Relaxed crystal structures

ZnInGaTe4 (I-4), relaxed in HSE06:
{"group": "I-4", "cell": {"a": 6.076, "c": 12.335}, "sites": [["Zn", "2a", 0, 0, 0], ["In", "2c", 0, 0.5, 0.25], ["Ga", "2b", 0, 0, 0.5], ["Te", "8g", 0.2224, 0.2713, 0.6269]]}
